Relaxed point defects in AuScO2 (R-3m)

Each is one defect in a periodic cell, named by the atoms that it adds and removes. Nearby atoms may have rearranged, and its site needn't be the most stable one. Unless it was free, the lattice is the bulk crystal's, which may come from another functional.

One interstitial O atom (Au16O33Sc16, charge -1, atomic moments summing to 1 μB), loosely relaxed in r2SCAN:
65
Lattice="6.4726 -3.737 -6.0849 0 7.4739 -6.0849 6.4726 3.737 6.0849" pbc="T T T"
O 8.093 4.689 -10.608
O 6.117 3.529 -10.174
Sc 6.472 0.033 -9.127
Sc 3.265 5.588 -9.127
Sc 4.833 2.791 -8.873
O 8.092 4.672 -8.19
O 6.546 1.878 -8.117
O 4.894 4.726 -8.113
Au 8.088 4.669 -6.17
Au 8.087 -0.669 -6.097
Au 6.516 1.895 -6.072
Au 9.667 1.894 -6.071
Au 4.899 4.688 -6.069
Au 11.279 4.686 -6.069
Au 3.451 7.344 -6.111
Au 12.733 7.349 -6.113
Au 6.489 7.426 -6.071
Au 9.7 7.42 -6.071
O 4.842 -0.928 -4.089
O 8.091 -0.506 -4.085
O 1.619 4.652 -4.089
O 8.092 4.67 -4.111
O 3.598 7.267 -4.089
O 3.237 1.869 -4.025
O 6.485 1.879 -4.017
O 9.698 1.879 -4.015
O 4.868 4.675 -4.017
O 11.316 4.677 -4.016
O 6.475 7.459 -4.016
O 9.71 7.459 -4.017
Sc 6.575 -1.927 -3.373
Sc 1.621 6.658 -3.384
Sc 6.474 3.739 -3.106
Sc 9.709 3.739 -3.105
Sc 8.092 6.539 -3.109
Sc 1.618 0.934 -3.01
Sc 4.883 0.916 -3.04
Sc 11.299 0.917 -3.042
Sc 3.238 3.769 -3.042
Sc 6.445 9.324 -3.043
Sc 8.091 0.967 -2.776
Sc 4.877 6.526 -2.788
O 3.244 -0.008 -2.051
O 4.859 2.804 -2.055
O 11.323 2.804 -2.055
O 8.091 8.402 -2.055
O 6.446 -0.063 -2.032
O 9.735 -0.065 -2.032
O 1.617 2.819 -2.038
O 8.091 2.905 -2.002
O 3.165 5.613 -2.032
O 6.555 5.557 -2.007
O 9.629 5.559 -2.007
O 4.814 8.463 -2.029
Au 4.861 2.793 -0.032
Au 8.094 2.839 0.029
Au 11.323 2.792 -0.03
Au 6.494 5.584 0.025
Au 9.689 5.586 0.026
Au 8.09 8.385 -0.031
O 4.87 2.809 1.994
O 8.092 2.806 2.058
O 6.474 5.606 2.059
Sc 3.136 1.809 2.713
O 6.462 3.729 4.032
